Relaxed structures: P4/nmm ZrS(001) on Fm-3m SrO(100)

5 cells of ZrS(001) on 5 of SrO(100), with [1-20] along [01-3]; the film is strained by +1.4% and +1.4% in the plane and −1.9% along its normal. The learned potential PET-MAD placed the film on the substrate, for up to three pairs of terminations. DFT then relaxed up to 6 Å on each side of the interface, with the rest of the substrate held and the rest of the film rigid, and the same atoms of each slab alone.

The interface (35 O, 30 S, 35 Sr and 30 Zr atoms), relaxed in r2SCAN+rVV10:
130
Lattice="3.6408 7.2816 0 -7.2816 3.6408 0 0 0 46.08" pbc="T T F"
Sr 0 0 6.545
Sr -3.641 3.641 6.545
Sr 0 3.641 6.545
Sr -3.641 7.282 6.545
Sr 0 7.282 6.545
O -1.821 1.816 6.616
O -5.462 5.457 6.616
O -1.822 5.457 6.616
O 1.819 5.457 6.616
O -1.822 9.098 6.616
O -0.001 0.001 9.096
Sr -1.82 1.822 9.095
O -3.642 3.642 9.096
O -0.001 3.642 9.096
Sr -5.461 5.463 9.095
Sr -1.82 5.463 9.095
Sr 1.821 5.463 9.095
O -3.642 7.283 9.096
O -0.001 7.283 9.096
Sr -1.82 9.104 9.095
Sr 0 0 11.677
O -1.82 1.82 11.677
Sr -3.641 3.641 11.677
Sr 0 3.641 11.677
O -5.461 5.461 11.677
O -1.82 5.461 11.677
O 1.82 5.461 11.677
Sr -3.641 7.282 11.677
Sr 0 7.282 11.677
O -1.82 9.102 11.677
O 0 0 14.251
Sr -1.82 1.82 14.251
O -3.641 3.641 14.251
O 0 3.641 14.251
Sr -5.461 5.461 14.251
Sr -1.82 5.461 14.251
Sr 1.82 5.461 14.251
O -3.641 7.282 14.251
O 0 7.282 14.251
Sr -1.82 9.102 14.251
Sr 0 0 16.825
O -1.82 1.82 16.825
Sr -3.641 3.641 16.825
Sr 0 3.641 16.825
O -5.461 5.461 16.825
O -1.82 5.461 16.825
O 1.82 5.461 16.825
Sr -3.641 7.282 16.825
Sr 0 7.282 16.825
O -1.82 9.102 16.825
Sr -1.824 1.821 19.397
O 0.013 3.629 19.428
O -7.267 3.654 19.429
O -3.654 3.655 19.434
Sr -5.461 5.463 19.41
Sr -1.814 5.462 19.398
Sr 1.821 5.466 19.396
O -3.652 7.269 19.431
O -0.001 7.283 19.389
Sr -1.821 9.098 19.398
O -1.845 1.832 21.859
O -1.79 5.448 21.864
O 1.832 5.491 21.856
Sr 0.002 7.284 21.936
O -1.834 9.076 21.866
Sr -0.005 3.635 21.962
Sr -3.634 3.65 21.96
O -5.461 5.469 22.023
Sr -3.648 7.288 21.962
Sr -3.633 10.917 21.959
S -0.763 2.279 25.04
S -5.85 2.996 25.037
S 2.161 4.47 25.039
S -2.929 5.19 25.038
S -0.022 7.377 25.066
Zr -5.485 5.549 25.579
Zr -3.288 2.634 25.703
Zr -0.407 4.832 25.694
Zr 2.517 6.995 25.7
Zr -2.566 7.756 25.696
Zr -0.743 2.297 27.744
Zr -5.837 3.017 27.743
Zr 2.176 4.483 27.743
Zr -2.917 5.205 27.743
Zr -0.009 7.391 27.772
S -5.472 5.571 28.219
S -3.293 2.664 28.291
S -0.368 4.837 28.286
S 2.546 7.033 28.289
S -2.565 7.748 28.287
S -0.747 2.284 30.557
S -5.844 3.012 30.557
S 2.166 4.468 30.557
S -2.931 5.196 30.557
S -0.018 7.381 30.557
Zr -3.294 2.648 31.097
Zr -0.381 4.833 31.097
Zr -5.479 5.561 31.097
Zr 2.531 7.017 31.097
Zr -2.566 7.745 31.097
Zr -0.747 2.286 33.217
Zr -5.844 3.014 33.217
Zr 2.166 4.47 33.217
Zr -2.931 5.198 33.217
Zr -0.019 7.383 33.217
S -3.297 2.648 33.756
S -0.384 4.832 33.756
S -5.481 5.56 33.756
S 2.528 7.017 33.756
S -2.569 7.745 33.756
S -0.749 2.268 36.052
S -5.846 2.996 36.052
S 2.164 4.453 36.052
S -2.934 5.181 36.052
S -0.021 7.365 36.052
Zr -3.297 2.632 36.708
Zr -0.385 4.816 36.708
Zr -5.482 5.544 36.708
Zr 2.528 7.001 36.708
Zr -2.569 7.729 36.708
Zr -0.758 2.271 38.671
Zr -5.855 2.999 38.671
Zr 2.155 4.456 38.671
Zr -2.942 5.184 38.671
Zr -0.03 7.368 38.671
S -3.308 2.632 39.364
S -0.395 4.817 39.364
S -5.492 5.545 39.364
S 2.517 7.001 39.364
S -2.58 7.729 39.364

The strained slab of P4/nmm ZrS(001) alone (30 S and 30 Zr atoms), relaxed in r2SCAN+rVV10:
60
Lattice="3.6408 7.2816 0 -7.2816 3.6408 0 0 0 28" pbc="T T F"
S -0.762 2.325 6.878
S -5.859 3.053 6.878
S 2.15 4.509 6.879
S -2.947 5.237 6.878
S -0.034 7.421 6.878
Zr -3.314 2.693 7.545
Zr -0.402 4.877 7.546
Zr -5.499 5.605 7.546
Zr 2.511 7.063 7.545
Zr -2.586 7.79 7.546
Zr -0.723 2.272 9.602
Zr -5.82 3 9.602
Zr 2.189 4.456 9.603
Zr -2.907 5.185 9.603
Zr 0.005 7.369 9.602
S -3.272 2.637 10.138
S -0.36 4.821 10.139
S -5.457 5.549 10.139
S 2.553 7.006 10.138
S -2.544 7.734 10.139
S -0.742 2.302 12.405
S -5.84 3.03 12.405
S 2.17 4.486 12.405
S -2.927 5.215 12.405
S -0.014 7.399 12.405
Zr -3.29 2.667 12.946
Zr -0.377 4.851 12.946
Zr -5.474 5.579 12.946
Zr 2.535 7.036 12.946
Zr -2.562 7.764 12.946
Zr -0.743 2.304 15.066
Zr -5.84 3.032 15.066
Zr 2.17 4.489 15.066
Zr -2.927 5.217 15.066
Zr -0.015 7.401 15.066
S -3.293 2.666 15.605
S -0.38 4.851 15.605
S -5.477 5.579 15.605
S 2.532 7.035 15.605
S -2.565 7.763 15.605
S -0.745 2.287 17.901
S -5.842 3.015 17.901
S 2.168 4.471 17.901
S -2.93 5.199 17.901
S -0.017 7.384 17.901
Zr -3.293 2.65 18.557
Zr -0.38 4.835 18.557
Zr -5.478 5.563 18.557
Zr 2.532 7.019 18.557
Zr -2.565 7.747 18.557
Zr -0.754 2.29 20.52
Zr -5.851 3.018 20.52
Zr 2.159 4.474 20.52
Zr -2.938 5.202 20.52
Zr -0.026 7.387 20.52
S -3.304 2.651 21.212
S -0.391 4.835 21.212
S -5.488 5.563 21.212
S 2.521 7.02 21.212
S -2.576 7.748 21.212
